Relaxed structures from a DFT study of a Si vacancy near the interface of pseudomorphic Si0.75Ge0.25 on Si(001)

They can include metastable forms and reference structures, such as a clean host or a free molecule. Learned potentials proposed many of the starting structures, and made any amorphous part.

A periodic cell (Ge30Si209, charge -1, net moment 1 μB), relaxed in r2SCAN:
239
Lattice="12.174 0 0 0 12.174 0 0 0 32.9198" pbc="T T T"
Si 7.916 0.599 0.678
Si 11.567 1.857 0.681
Si 3.039 3.033 0.699
Si 6.678 4.285 0.677
Ge 10.341 5.477 0.704
Si 1.831 6.686 0.702
Si 5.469 7.926 0.698
Ge 9.121 9.136 0.705
Ge 0.631 10.311 0.682
Si 4.269 11.566 0.707
Si 6.107 6.108 2.047
Ge 0.016 0.028 2.08
Si 3.661 1.217 2.074
Ge 7.311 2.444 2.075
Si 10.969 3.635 2.097
Si 2.409 4.851 2.055
Si 9.752 7.31 2.113
Si 1.232 8.482 2.103
Si 4.859 9.739 2.082
Si 8.474 10.979 2.082
Ge 4.251 5.497 3.434
Si 7.913 6.71 3.433
Si 1.865 0.612 3.463
Si 5.472 1.799 3.457
Si 9.164 3.03 3.471
Si 0.604 4.276 3.455
Si 11.582 7.896 3.472
Si 3.042 9.137 3.463
Si 6.673 10.354 3.458
Ge 10.309 11.57 3.491
Si 6.091 0.005 4.838
Si 3.615 7.32 4.84
Si 7.298 8.517 4.789
Si 10.976 9.712 4.827
Si 2.468 10.976 4.824
Si 9.723 1.245 4.891
Ge 1.212 2.437 4.867
Ge 4.872 3.628 4.875
Ge 8.535 4.879 4.851
Si 0.007 6.079 4.855
Si 7.891 0.642 6.224
Si 1.826 6.684 6.226
Ge 5.483 7.885 6.206
Ge 9.138 9.082 6.203
Ge 0.622 10.368 6.224
Si 4.264 11.616 6.202
Si 11.538 1.827 6.271
Si 3.034 3.051 6.284
Si 6.71 4.254 6.263
Si 10.385 5.466 6.252
Si 0.003 0.029 7.645
Si 3.66 1.226 7.623
Si 7.307 2.441 7.624
Si 10.962 3.652 7.642
Si 2.433 4.879 7.627
Si 6.085 6.054 7.628
Si 9.726 7.251 7.621
Si 1.213 8.5 7.586
Ge 4.886 9.787 7.603
Ge 8.542 10.977 7.617
Si 1.837 0.63 8.995
Si 5.481 1.855 8.986
Si 9.13 3.032 9.002
Si 0.618 4.267 9.007
Si 4.266 5.446 8.994
Si 7.909 6.651 8.98
Ge 11.559 7.916 9.007
Ge 3.01 9.145 9.005
Si 6.714 10.356 9.006
Si 10.379 11.576 9.028
Ge 6.122 0.028 10.384
Si 9.736 1.214 10.375
Si 1.257 2.454 10.367
Si 4.872 3.646 10.389
Si 8.491 4.846 10.362
Si 0.03 6.077 10.392
Ge 3.664 7.27 10.415
Ge 7.319 8.505 10.384
Si 10.958 9.763 10.417
Si 2.383 10.987 10.381
Ge 10.325 5.509 11.745
Si 7.956 0.629 11.796
Ge 11.595 1.798 11.755
Si 3.05 3.055 11.768
Si 6.693 4.258 11.762
Si 1.814 6.674 11.801
Si 5.503 7.875 11.803
Si 9.143 9.161 11.788
Si 0.612 10.344 11.777
Ge 4.227 11.579 11.772
Si 7.327 2.455 13.139
Si 1.244 8.525 13.135
Si 3.618 1.242 13.159
Ge 10.961 3.66 13.188
Si 2.453 4.865 13.16
Si 6.1 6.064 13.169
Si 9.704 7.338 13.152
Ge 4.886 9.713 13.193
Si 8.535 10.973 13.165
Si 0.016 12.136 13.173
Si 1.834 0.575 14.531
Ge 5.483 1.831 14.54
Si 0.653 4.258 14.535
Si 4.269 5.478 14.539
Si 7.912 6.704 14.539
Ge 11.56 7.946 14.523
Si 10.36 11.558 14.532
Si 9.099 3.074 14.552
Si 3.025 9.106 14.563
Si 6.737 10.359 14.563
Ge 9.726 1.224 15.927
Ge 1.236 2.418 15.933
Si 4.877 3.681 15.936
Si 8.519 4.891 15.923
Ge 0.026 6.073 15.942
Si 3.664 7.295 15.92
Si 7.32 8.524 15.918
Si 10.952 9.773 15.938
Si 2.438 10.943 15.915
Si 6.092 12.153 15.938
Si 7.889 0.594 17.322
Si 11.565 1.832 17.334
Si 3.081 3.053 17.317
Si 6.703 4.277 17.294
Si 10.334 5.469 17.31
Si 1.869 6.704 17.322
Si 5.49 7.918 17.28
Si 9.137 9.131 17.296
Si 0.614 10.358 17.292
Si 4.258 11.555 17.287
Si 3.666 1.21 18.661
Si 7.304 2.442 18.66
Si 10.959 3.661 18.683
Si 2.451 4.871 18.678
Si 6.092 6.098 18.66
Si 9.752 7.309 18.663
Si 1.23 8.533 18.663
Si 4.872 9.735 18.656
Si 8.526 10.947 18.675
Si 0.006 12.173 18.672
Si 1.836 0.607 20.028
Si 5.485 1.824 20.028
Si 9.129 3.042 20.03
Si 0.619 4.278 20.039
Si 4.272 5.487 20.036
Si 7.921 6.703 20.021
Si 11.579 7.916 20.028
Si 3.052 9.136 20.03
Si 6.695 10.341 20.028
Si 10.36 11.553 20.037
Si 9.742 1.212 21.386
Si 1.223 2.438 21.383
Si 4.874 3.652 21.388
Si 8.528 4.876 21.385
Si 0.03 6.111 21.41
Si 3.65 7.309 21.399
Si 7.307 8.521 21.393
Si 10.987 9.735 21.409
Si 2.435 10.955 21.398
Si 6.086 12.167 21.391
Si 7.914 0.602 22.745
Si 11.571 1.82 22.743
Si 3.045 3.048 22.749
Si 6.7 4.267 22.747
Si 10.361 5.487 22.742
Si 9.141 9.128 22.746
Si 1.836 6.759 22.803
Si 5.473 7.923 22.757
Si 0.649 10.304 22.798
Si 4.258 11.552 22.761
Si 3.644 1.213 24.104
Si 7.306 2.434 24.099
Si 10.966 3.653 24.098
Si 2.443 4.886 24.097
Si 6.084 6.092 24.106
Si 9.767 7.311 24.109
Si 4.853 9.729 24.118
Si 8.523 10.952 24.106
Si 0.015 12.166 24.097
Si 1.386 8.582 24.259
Si 11.62 7.928 25.442
Si 1.846 0.541 25.474
Si 5.472 1.836 25.454
Si 9.135 3.043 25.454
Si 0.621 4.256 25.457
Si 4.24 5.544 25.471
Si 7.923 6.704 25.453
Si 6.679 10.345 25.453
Si 10.358 11.559 25.457
Si 3.58 7.471 26.684
Si 2.47 10.772 26.683
Si 9.74 1.213 26.813
Si 1.228 2.408 26.8
Si 4.859 3.68 26.799
Si 8.52 4.871 26.811
Si 0.006 6.092 26.811
Si 7.295 8.523 26.814
Si 10.965 9.729 26.815
Si 6.069 12.172 26.812
Si 1.856 6.729 28.123
Si 5.421 7.92 28.11
Si 0.649 10.344 28.127
Si 4.21 11.527 28.113
Si 7.902 0.607 28.165
Si 11.573 1.823 28.168
Si 3.044 3.045 28.161
Si 6.685 4.265 28.164
Si 10.35 5.476 28.165
Si 9.128 9.133 28.166
Si 3.649 1.198 29.498
Si 7.295 2.435 29.525
Si 10.96 3.652 29.53
Si 2.439 4.891 29.498
Si 6.06 6.105 29.497
Si 9.732 7.302 29.521
Si 1.219 8.524 29.511
Si 4.869 9.738 29.5
Si 8.52 10.959 29.528
Si 0.018 12.159 29.506
Si 1.831 0.608 30.877
Si 5.465 1.818 30.881
Si 9.124 3.04 30.883
Si 0.623 4.273 30.874
Si 4.254 5.484 30.881
Si 7.89 6.7 30.864
Si 11.567 7.91 30.868
Si 3.053 9.126 30.872
Si 6.684 10.349 30.875
Si 10.359 11.572 30.871
Si 9.745 1.217 32.248
Si 1.224 2.44 32.237
Si 4.854 3.652 32.244
Si 8.49 4.871 32.224
Si 0.019 6.099 32.237
Si 7.273 8.517 32.232
Si 10.954 9.736 32.213
Si 2.475 10.96 32.229
Si 6.086 12.171 32.248
Si 3.649 7.307 32.255

A periodic cell (Ge30Si209), relaxed in r2SCAN:
239
Lattice="12.174 0 0 0 12.174 0 0 0 32.9198" pbc="T T T"
Si 7.917 0.594 0.666
Si 11.564 1.855 0.667
Si 3.036 3.031 0.686
Si 6.676 4.291 0.667
Ge 10.331 5.482 0.686
Si 1.827 6.686 0.692
Si 5.47 7.928 0.688
Ge 9.12 9.132 0.696
Ge 0.63 10.308 0.674
Si 4.281 11.558 0.687
Si 2.405 4.849 2.044
Si 6.104 6.11 2.041
Ge 0.015 0.028 2.07
Si 3.666 1.213 2.056
Ge 7.309 2.443 2.061
Si 10.961 3.636 2.08
Si 9.747 7.309 2.107
Si 1.23 8.48 2.097
Si 4.86 9.739 2.075
Si 8.474 10.977 2.074
Si 5.47 1.799 3.447
Si 0.597 4.276 3.443
Ge 4.246 5.497 3.427
Si 7.909 6.709 3.429
Si 1.868 0.61 3.451
Si 9.161 3.029 3.462
Si 11.579 7.895 3.467
Si 3.041 9.136 3.457
Si 6.672 10.354 3.453
Ge 10.309 11.569 3.485
Si 6.088 0.006 4.833
Ge 8.532 4.876 4.847
Si 0.003 6.076 4.85
Si 3.612 7.319 4.836
Si 7.295 8.517 4.787
Si 10.973 9.711 4.824
Si 2.466 10.975 4.818
Si 9.721 1.244 4.885
Ge 1.21 2.435 4.856
Ge 4.869 3.626 4.868
Si 7.888 0.641 6.221
Si 10.382 5.464 6.25
Si 1.822 6.682 6.223
Ge 5.479 7.884 6.205
Ge 9.135 9.081 6.202
Ge 0.62 10.368 6.222
Si 4.261 11.617 6.2
Si 11.536 1.825 6.265
Si 3.029 3.05 6.279
Si 6.706 4.252 6.26
Si -0.001 0.029 7.645
Si 3.655 1.227 7.622
Si 7.303 2.44 7.623
Si 10.959 3.649 7.641
Si 2.429 4.877 7.626
Si 6.081 6.053 7.628
Si 9.722 7.249 7.621
Si 1.209 8.499 7.586
Ge 4.882 9.787 7.602
Ge 8.538 10.977 7.617
Si 1.832 0.631 8.998
Si 5.476 1.855 8.988
Si 9.126 3.031 9.004
Si 0.614 4.265 9.009
Si 4.262 5.444 8.995
Si 7.905 6.649 8.982
Ge 11.555 7.915 9.009
Ge 3.006 9.144 9.006
Si 6.71 10.357 9.008
Si 10.375 11.577 9.03
Ge 6.118 0.028 10.389
Si 9.732 1.213 10.381
Si 1.252 2.453 10.376
Si 4.867 3.645 10.395
Si 8.486 4.843 10.367
Si 0.024 6.075 10.395
Ge 3.659 7.268 10.417
Ge 7.314 8.504 10.386
Si 10.953 9.762 10.419
Si 2.38 10.987 10.384
Si 7.951 0.63 11.805
Ge 11.586 1.801 11.766
Si 3.048 3.052 11.779
Si 6.687 4.255 11.771
Ge 10.319 5.508 11.751
Si 1.808 6.672 11.805
Si 5.498 7.873 11.806
Si 9.137 9.161 11.791
Si 0.608 10.345 11.781
Ge 4.223 11.579 11.778
Si 1.239 8.525 13.138
Si 3.619 1.238 13.175
Si 7.321 2.454 13.154
Ge 10.948 3.662 13.204
Si 2.444 4.863 13.168
Si 6.093 6.064 13.177
Si 9.696 7.338 13.157
Ge 4.881 9.711 13.198
Si 8.531 10.971 13.172
Si 0.013 12.137 13.181
Si 1.831 0.575 14.543
Si 0.643 4.258 14.548
Si 4.26 5.477 14.547
Si 7.904 6.707 14.55
Ge 11.554 7.947 14.526
Si 10.357 11.557 14.539
Ge 5.485 1.822 14.566
Si 9.084 3.081 14.576
Si 3.02 9.105 14.567
Si 6.733 10.353 14.573
Ge 9.722 1.221 15.937
Ge 1.229 2.418 15.948
Si 4.868 3.682 15.948
Si 3.654 7.295 15.928
Si 7.313 8.524 15.936
Si 10.95 9.77 15.945
Si 2.434 10.938 15.925
Si 8.497 4.906 15.951
Ge 0.016 6.077 15.951
Si 6.101 12.135 15.966
Si 11.558 1.824 17.348
Si 3.074 3.059 17.334
Si 6.671 4.296 17.325
Si 10.325 5.479 17.327
Si 1.858 6.709 17.332
Si 5.474 7.92 17.294
Si 9.138 9.129 17.307
Si 0.611 10.351 17.302
Si 4.253 11.544 17.305
Si 7.907 0.575 17.351
Si 7.297 2.442 18.648
Si 3.664 1.209 18.666
Si 10.945 3.659 18.685
Si 2.436 4.882 18.695
Si 6.032 6.119 18.712
Si 9.743 7.317 18.688
Si 1.222 8.532 18.684
Si 4.863 9.725 18.683
Si 8.57 10.927 18.722
Si 0.008 12.16 18.688
Si 1.832 0.61 20.032
Si 5.482 1.849 20.015
Si 9.12 3.019 20.017
Si 0.607 4.268 20.038
Si 7.898 6.702 20.026
Si 6.704 10.342 20.029
Si 4.185 5.541 20.122
Si 11.581 7.912 20.063
Si 3.033 9.137 20.069
Si 10.428 11.502 20.117
Si 6.126 0.029 21.358
Si 9.76 1.199 21.383
Si 1.217 2.437 21.376
Si 4.847 3.669 21.384
Si 8.481 4.842 21.357
Si 12.146 6.073 21.419
Si 7.301 8.521 21.396
Si 2.466 10.981 21.416
Si 3.487 7.361 21.557
Si 11.121 9.684 21.554
Si 7.937 0.605 22.737
Si 11.582 1.81 22.73
Si 3.024 3.063 22.732
Si 6.673 4.26 22.737
Si 10.297 5.426 22.708
Si 4.312 11.622 22.71
Si 5.446 7.938 22.752
Si 9.162 9.105 22.751
Si 1.556 6.787 23.009
Si 0.88 10.263 23.004
Si 3.652 1.246 24.092
Si 7.305 2.433 24.085
Si 10.954 3.627 24.091
Si 2.385 4.875 24.105
Si 6.07 6.097 24.086
Si 9.751 7.251 24.075
Si 4.856 9.793 24.074
Si 8.537 10.944 24.087
Si 0.046 12.171 24.103
Si 11.775 7.745 25.172
Si 2.83 9.3 25.166
Si 5.476 1.85 25.446
Si 9.132 3.017 25.447
Si 4.223 5.511 25.429
Si 7.913 6.678 25.441
Si 6.695 10.362 25.442
Si 10.384 11.533 25.431
Si 1.833 0.658 25.47
Si 0.598 4.216 25.471
Si 3.517 7.421 26.618
Si 11.089 9.624 26.624
Si 6.091 0.015 26.797
Si 9.754 1.187 26.8
Si 1.216 2.437 26.842
Si 4.853 3.682 26.794
Si 8.512 4.849 26.799
Si 12.168 6.066 26.768
Si 7.305 8.52 26.774
Si 2.437 10.979 26.763
Si 5.401 7.946 28.048
Si 10.338 5.47 28.141
Si 1.82 6.718 28.105
Si 9.206 9.095 28.055
Si 0.617 10.33 28.106
Si 4.264 11.569 28.141
Si 7.921 0.604 28.154
Si 11.561 1.814 28.174
Si 3.05 3.06 28.17
Si 6.679 4.261 28.155
Si 3.651 1.219 29.512
Si 7.298 2.431 29.515
Si 10.955 3.654 29.517
Si 2.438 4.902 29.495
Si 6.033 6.118 29.455
Si 9.737 7.302 29.486
Si 1.221 8.525 29.493
Si 4.867 9.734 29.483
Si 8.565 10.925 29.459
Si 0.002 12.146 29.496
Si 7.876 6.715 30.823
Si 11.564 7.909 30.849
Si 6.716 10.33 30.828
Si 1.825 0.598 30.864
Si 5.476 1.82 30.882
Si 9.12 3.046 30.873
Si 0.618 4.276 30.862
Si 4.253 5.492 30.872
Si 3.052 9.124 30.86
Si 10.353 11.561 30.86
Si 9.742 1.215 32.232
Si 1.219 2.437 32.221
Si 4.855 3.656 32.236
Si 8.477 4.883 32.198
Si 0.015 6.101 32.225
Si 3.648 7.309 32.248
Si 7.275 8.515 32.215
Si 10.954 9.73 32.204
Si 2.476 10.956 32.22
Si 6.103 12.154 32.218

A periodic cell (Ge30Si209, charge +2), relaxed in r2SCAN:
239
Lattice="12.174 0 0 0 12.174 0 0 0 32.9198" pbc="T T T"
Si 7.927 0.602 0.688
Si 11.572 1.862 0.688
Si 3.044 3.036 0.711
Si 6.684 4.286 0.686
Ge 10.342 5.481 0.714
Si 1.833 6.687 0.715
Si 5.475 7.928 0.714
Ge 9.127 9.139 0.722
Ge 0.634 10.315 0.699
Si 4.277 11.569 0.722
Ge 0.02 0.035 2.091
Si 3.665 1.22 2.085
Ge 7.317 2.447 2.085
Si 10.971 3.638 2.105
Si 2.412 4.854 2.067
Si 6.108 6.107 2.059
Si 9.755 7.312 2.125
Si 1.235 8.485 2.115
Si 4.863 9.741 2.094
Si 8.478 10.983 2.093
Ge 4.254 5.497 3.445
Si 7.915 6.709 3.441
Si 1.87 0.616 3.473
Si 5.476 1.801 3.465
Si 9.168 3.034 3.48
Si 0.607 4.278 3.462
Si 11.586 7.897 3.481
Si 3.046 9.139 3.472
Si 6.677 10.356 3.467
Ge 10.313 11.574 3.499
Si 6.093 0.006 4.845
Si 3.617 7.322 4.847
Si 7.3 8.518 4.796
Si 10.979 9.714 4.833
Si 2.47 10.977 4.83
Si 9.725 1.248 4.898
Ge 1.213 2.439 4.873
Ge 4.875 3.628 4.882
Ge 8.537 4.881 4.859
Si 0.01 6.08 4.862
Si 7.892 0.643 6.228
Si 1.828 6.684 6.23
Ge 5.485 7.886 6.211
Ge 9.141 9.083 6.206
Ge 0.625 10.37 6.229
Si 4.266 11.617 6.207
Si 11.54 1.828 6.275
Si 3.035 3.052 6.288
Si 6.713 4.255 6.268
Si 10.388 5.467 6.256
Si 0.004 0.029 7.648
Si 3.659 1.227 7.625
Si 7.308 2.442 7.626
Si 10.962 3.653 7.644
Si 2.433 4.879 7.63
Si 6.085 6.056 7.631
Si 9.727 7.252 7.623
Si 1.213 8.501 7.589
Ge 4.885 9.787 7.605
Ge 8.542 10.977 7.618
Si 1.838 0.63 8.995
Si 5.481 1.855 8.986
Si 9.131 3.032 9.002
Si 0.618 4.267 9.007
Si 4.266 5.447 8.994
Si 7.91 6.652 8.98
Ge 11.56 7.916 9.007
Ge 3.011 9.145 9.005
Si 6.715 10.356 9.006
Si 10.38 11.575 9.028
Ge 6.121 0.028 10.381
Si 9.735 1.214 10.373
Si 1.256 2.453 10.366
Si 4.87 3.646 10.388
Si 8.49 4.846 10.36
Si 0.029 6.077 10.389
Ge 3.662 7.27 10.413
Ge 7.318 8.505 10.382
Si 10.956 9.761 10.415
Si 2.382 10.987 10.38
Ge 11.594 1.797 11.75
Ge 10.324 5.508 11.739
Si 7.955 0.628 11.791
Si 3.049 3.054 11.765
Si 6.692 4.257 11.758
Si 1.813 6.673 11.797
Si 5.503 7.874 11.798
Si 9.142 9.159 11.784
Si 0.611 10.342 11.774
Ge 4.227 11.579 11.766
Si 7.325 2.454 13.132
Si 9.699 7.334 13.146
Si 1.242 8.524 13.129
Si 3.618 1.24 13.153
Ge 10.958 3.659 13.18
Si 2.448 4.864 13.155
Si 6.097 6.062 13.162
Ge 4.883 9.713 13.185
Si 8.534 10.972 13.158
Si 0.013 12.136 13.167
Si 1.832 0.574 14.521
Ge 5.483 1.829 14.532
Si 9.098 3.072 14.544
Si 0.647 4.257 14.528
Si 4.267 5.476 14.53
Si 7.908 6.699 14.534
Ge 11.556 7.944 14.512
Si 10.358 11.556 14.524
Si 3.024 9.105 14.553
Si 6.736 10.358 14.553
Ge 9.723 1.223 15.918
Ge 1.232 2.417 15.921
Si 4.874 3.678 15.925
Si 8.513 4.885 15.917
Ge 0.016 6.074 15.933
Si 3.659 7.293 15.907
Si 7.316 8.522 15.906
Si 10.948 9.769 15.926
Si 2.435 10.941 15.903
Si 6.092 12.15 15.927
Si 7.887 0.592 17.313
Si 11.562 1.831 17.321
Si 3.078 3.05 17.303
Si 6.699 4.267 17.288
Si 10.326 5.468 17.304
Si 1.864 6.7 17.305
Si 5.487 7.915 17.265
Si 9.132 9.129 17.283
Si 0.609 10.357 17.276
Si 4.256 11.553 17.271
Si 3.663 1.208 18.644
Si 6.091 6.095 18.642
Si 1.225 8.531 18.64
Si 4.869 9.732 18.635
Si 7.298 2.43 18.657
Si 10.951 3.66 18.671
Si 2.447 4.869 18.66
Si 9.734 7.31 18.655
Si 8.523 10.941 18.663
Si 0.001 12.17 18.655
Si 1.829 0.615 20.003
Si 5.471 1.814 20.025
Si 9.125 3.038 20.018
Si 0.621 4.269 20.02
Si 4.276 5.475 20.01
Si 7.905 6.7 20.022
Si 11.577 7.915 20.007
Si 3.047 9.133 20.004
Si 6.685 10.338 20.015
Si 10.355 11.558 20.024
Si 9.735 1.21 21.375
Si 1.217 2.434 21.37
Si 4.876 3.652 21.373
Si 8.525 4.872 21.372
Si 0.004 6.102 21.38
Si 3.657 7.305 21.359
Si 7.295 8.532 21.391
Si 10.965 9.723 21.384
Si 2.434 10.959 21.36
Si 6.089 12.152 21.387
Si 7.906 0.603 22.74
Si 11.563 1.824 22.728
Si 3.045 3.045 22.722
Si 6.705 4.258 22.731
Si 10.361 5.478 22.733
Si 1.859 6.704 22.748
Si 9.133 9.128 22.744
Si 5.447 7.907 22.762
Si 0.641 10.346 22.757
Si 4.227 11.556 22.757
Si 3.652 1.229 24.092
Si 7.309 2.437 24.094
Si 10.961 3.648 24.091
Si 2.438 4.863 24.089
Si 6.111 6.086 24.092
Si 9.766 7.305 24.088
Si 1.253 8.517 24.105
Si 4.846 9.738 24.113
Si 8.502 10.95 24.091
Si 12.157 12.169 24.09
Si 1.834 0.572 25.432
Si 5.476 1.848 25.447
Si 0.618 4.244 25.447
Si 4.259 5.519 25.429
Si 9.136 3.043 25.454
Si 7.937 6.703 25.458
Si 11.609 7.915 25.47
Si 6.66 10.347 25.479
Si 10.333 11.558 25.46
Si 6.092 0.026 26.817
Si 9.742 1.219 26.816
Si 1.226 2.416 26.818
Si 4.87 3.678 26.816
Si 8.527 4.869 26.812
Si 0.001 6.068 26.815
Si 3.644 7.339 26.789
Si 7.32 8.525 26.814
Si 10.958 9.736 26.814
Si 2.461 10.938 26.8
Si 1.821 6.732 28.145
Si 5.469 7.95 28.143
Si 0.634 10.319 28.146
Si 7.919 0.616 28.178
Si 11.573 1.822 28.172
Si 3.05 3.049 28.16
Si 6.697 4.271 28.169
Si 10.347 5.473 28.177
Si 9.137 9.135 28.183
Si 4.276 11.548 28.157
Si 0.028 0.001 29.519
Si 3.647 1.221 29.526
Si 7.303 2.44 29.535
Si 10.963 3.652 29.539
Si 2.454 4.885 29.515
Si 6.066 6.091 29.517
Si 9.739 7.302 29.531
Si 1.224 8.526 29.546
Si 4.88 9.743 29.542
Si 8.527 10.964 29.537
Si 1.837 0.606 30.894
Si 5.481 1.822 30.893
Si 9.13 3.044 30.893
Si 0.621 4.279 30.88
Si 4.258 5.491 30.897
Si 7.898 6.711 30.877
Si 11.563 7.91 30.89
Si 3.059 9.129 30.898
Si 6.704 10.355 30.901
Si 10.367 11.567 30.879
Si 1.231 2.448 32.248
Si 8.493 4.872 32.233
Si 10.959 9.74 32.231
Si 6.093 0.002 32.265
Si 9.755 1.221 32.255
Si 4.857 3.652 32.257
Si 0.022 6.1 32.252
Si 3.653 7.309 32.276
Si 7.281 8.519 32.252
Si 2.479 10.963 32.251

A periodic cell (Ge30Si209, net moment 2 μB), relaxed in r2SCAN:
239
Lattice="12.174 0 0 0 12.174 0 0 0 32.9198" pbc="T T T"
Si 7.931 0.627 0.668
Si 11.573 1.874 0.682
Si 3.045 3.052 0.702
Si 6.691 4.308 0.676
Ge 10.355 5.494 0.707
Si 1.84 6.701 0.702
Si 5.484 7.942 0.693
Ge 9.135 9.153 0.705
Ge 0.64 10.326 0.684
Si 4.284 11.581 0.702
Si 6.115 6.125 2.048
Ge 0.02 0.042 2.079
Si 3.667 1.23 2.07
Ge 7.316 2.461 2.072
Si 10.975 3.648 2.1
Si 2.413 4.865 2.058
Si 9.759 7.325 2.114
Si 1.238 8.495 2.103
Si 4.868 9.753 2.078
Si 8.485 11.001 2.073
Ge 4.257 5.508 3.433
Si 7.919 6.722 3.434
Si 1.871 0.621 3.461
Si 5.476 1.81 3.454
Si 9.168 3.041 3.471
Si 0.609 4.285 3.458
Si 11.588 7.906 3.473
Si 3.05 9.146 3.46
Si 6.682 10.368 3.451
Ge 10.315 11.58 3.491
Si 6.092 0.012 4.835
Si 3.617 7.327 4.838
Si 7.301 8.528 4.787
Si 10.977 9.719 4.827
Si 2.47 10.982 4.821
Si 9.723 1.252 4.89
Ge 1.214 2.442 4.866
Ge 4.873 3.635 4.873
Ge 8.535 4.887 4.852
Si 0.008 6.086 4.856
Si 7.891 0.643 6.223
Si 1.827 6.686 6.225
Ge 5.486 7.889 6.203
Ge 9.139 9.085 6.203
Ge 0.624 10.371 6.223
Si 4.266 11.619 6.199
Si 11.538 1.829 6.269
Si 3.034 3.053 6.282
Si 6.71 4.256 6.262
Si 10.385 5.468 6.252
Si -0.001 0.028 7.644
Si 3.657 1.226 7.62
Si 7.303 2.44 7.622
Si 10.958 3.651 7.641
Si 2.43 4.878 7.626
Si 6.081 6.055 7.626
Si 9.722 7.25 7.621
Si 1.209 8.499 7.585
Ge 4.882 9.786 7.601
Ge 8.537 10.976 7.617
Si 1.834 0.626 8.992
Si 5.477 1.85 8.984
Si 9.125 3.027 9.001
Si 0.614 4.263 9.005
Si 4.262 5.442 8.993
Si 7.904 6.645 8.98
Ge 11.555 7.911 9.007
Ge 3.007 9.139 9.003
Si 6.709 10.349 9.006
Si 10.375 11.571 9.027
Ge 6.113 0.02 10.382
Si 9.727 1.206 10.374
Si 1.25 2.446 10.365
Si 4.864 3.639 10.388
Si 8.482 4.837 10.363
Si 0.021 6.069 10.392
Ge 3.654 7.262 10.414
Ge 7.307 8.495 10.385
Si 10.947 9.755 10.415
Si 2.375 10.979 10.378
Ge 10.316 5.497 11.745
Si 7.946 0.617 11.795
Ge 11.586 1.787 11.751
Si 3.043 3.042 11.768
Si 6.684 4.245 11.764
Si 1.805 6.661 11.801
Si 5.491 7.859 11.806
Si 9.131 9.148 11.786
Si 0.603 10.331 11.774
Ge 4.218 11.567 11.769
Si 7.315 2.438 13.139
Si 1.23 8.511 13.132
Si 3.607 1.225 13.158
Ge 10.95 3.644 13.186
Si 2.439 4.848 13.161
Si 6.083 6.043 13.175
Si 9.688 7.324 13.151
Ge 4.871 9.699 13.191
Si 8.519 10.957 13.162
Si 0.003 12.122 13.168
Si 1.82 0.555 14.526
Ge 5.471 1.808 14.541
Si 9.089 3.053 14.55
Si 0.64 4.238 14.536
Si 4.251 5.448 14.549
Si 7.895 6.686 14.54
Ge 11.546 7.928 14.519
Si 10.347 11.537 14.524
Si 3.01 9.087 14.561
Si 6.72 10.342 14.562
Ge 9.713 1.196 15.922
Ge 1.219 2.393 15.933
Si 4.852 3.642 15.95
Si 8.501 4.868 15.917
Ge 0.007 6.053 15.938
Si 3.644 7.274 15.918
Si 7.297 8.507 15.918
Si 10.936 9.753 15.933
Si 2.418 10.922 15.911
Si 6.076 12.131 15.944
Si 7.879 0.569 17.322
Si 11.551 1.795 17.331
Si 3.053 3.001 17.34
Si 6.686 4.249 17.288
Si 10.315 5.444 17.303
Si 1.85 6.677 17.319
Si 5.464 7.901 17.282
Si 9.118 9.111 17.288
Si 0.596 10.332 17.29
Si 4.233 11.533 17.287
Si 6.074 6.074 18.647
Si 3.623 1.147 18.705
Si 7.285 2.415 18.654
Si 10.936 3.625 18.664
Si 2.432 4.841 18.672
Si 9.728 7.286 18.651
Si 1.208 8.505 18.66
Si 4.837 9.719 18.657
Si 8.513 10.919 18.677
Si 12.165 12.136 18.683
Si 5.464 1.801 20.021
Si 9.113 3.017 20.02
Si 0.598 4.225 20.014
Si 4.256 5.46 20.022
Si 7.897 6.684 20.008
Si 11.553 7.888 20.016
Si 3.017 9.109 20.042
Si 6.665 10.329 20.01
Si 10.349 11.525 20.047
Si 1.79 0.509 20.103
Si 9.724 1.19 21.382
Si 1.208 2.4 21.385
Si 4.865 3.636 21.375
Si 8.513 4.856 21.368
Si 12.171 6.061 21.367
Si 3.629 7.284 21.387
Si 7.262 8.505 21.362
Si 10.955 9.688 21.425
Si 6.061 12.15 21.379
Si 2.35 10.814 21.532
Si 7.891 0.594 22.737
Si 11.559 1.786 22.737
Si 3.04 3.033 22.729
Si 6.692 4.255 22.73
Si 10.344 5.467 22.72
Si 1.802 6.676 22.72
Si 5.454 7.905 22.736
Si 9.079 9.12 22.711
Si 4.234 11.54 22.75
Si 0.514 10.098 22.995
Si 3.647 1.212 24.095
Si 7.305 2.434 24.089
Si 10.968 3.642 24.085
Si 2.449 4.879 24.076
Si 6.112 6.095 24.083
Si 9.788 7.334 24.058
Si 4.858 9.73 24.103
Si 8.518 10.953 24.094
Si 12.166 12.123 24.116
Si 11.722 8.141 25.174
Si 5.476 1.836 25.447
Si 9.132 3.064 25.442
Si 0.621 4.3 25.43
Si 4.277 5.498 25.438
Si 7.952 6.724 25.434
Si 1.816 0.628 25.452
Si 3.038 9.163 25.462
Si 6.691 10.356 25.453
Si 10.322 11.611 25.471
Si 0.067 6.246 26.646
Si 10.996 9.766 26.75
Si 6.088 0.014 26.808
Si 9.731 1.26 26.822
Si 1.223 2.472 26.802
Si 4.883 3.673 26.799
Si 8.544 4.902 26.791
Si 3.665 7.334 26.785
Si 7.326 8.537 26.798
Si 2.444 10.983 26.809
Si 10.407 5.569 28.071
Si 1.837 6.736 28.131
Si 9.166 9.148 28.134
Si 7.91 0.634 28.171
Si 11.576 1.864 28.164
Si 3.056 3.07 28.16
Si 6.713 4.286 28.157
Si 5.497 7.931 28.151
Si 0.616 10.379 28.155
Si 4.268 11.591 28.174
Si 0.014 0.031 29.518
Si 3.664 1.249 29.531
Si 7.309 2.462 29.526
Si 10.988 3.727 29.479
Si 2.44 4.906 29.502
Si 6.094 6.105 29.517
Si 9.76 7.328 29.497
Si 1.233 8.552 29.51
Si 4.886 9.753 29.512
Si 8.547 10.977 29.507
Si 1.838 0.632 30.886
Si 5.487 1.856 30.898
Si 9.152 3.09 30.852
Si 0.628 4.295 30.874
Si 4.263 5.506 30.88
Si 7.925 6.718 30.863
Si 11.58 7.932 30.864
Si 3.064 9.145 30.877
Si 6.713 10.366 30.869
Si 10.364 11.598 30.875
Si 6.103 0.016 32.242
Si 9.758 1.257 32.231
Si 1.226 2.462 32.241
Si 8.51 4.891 32.224
Si 0.029 6.121 32.236
Si 7.293 8.534 32.227
Si 10.966 9.757 32.211
Si 2.484 10.98 32.231
Si 4.862 3.68 32.254
Si 3.659 7.324 32.257
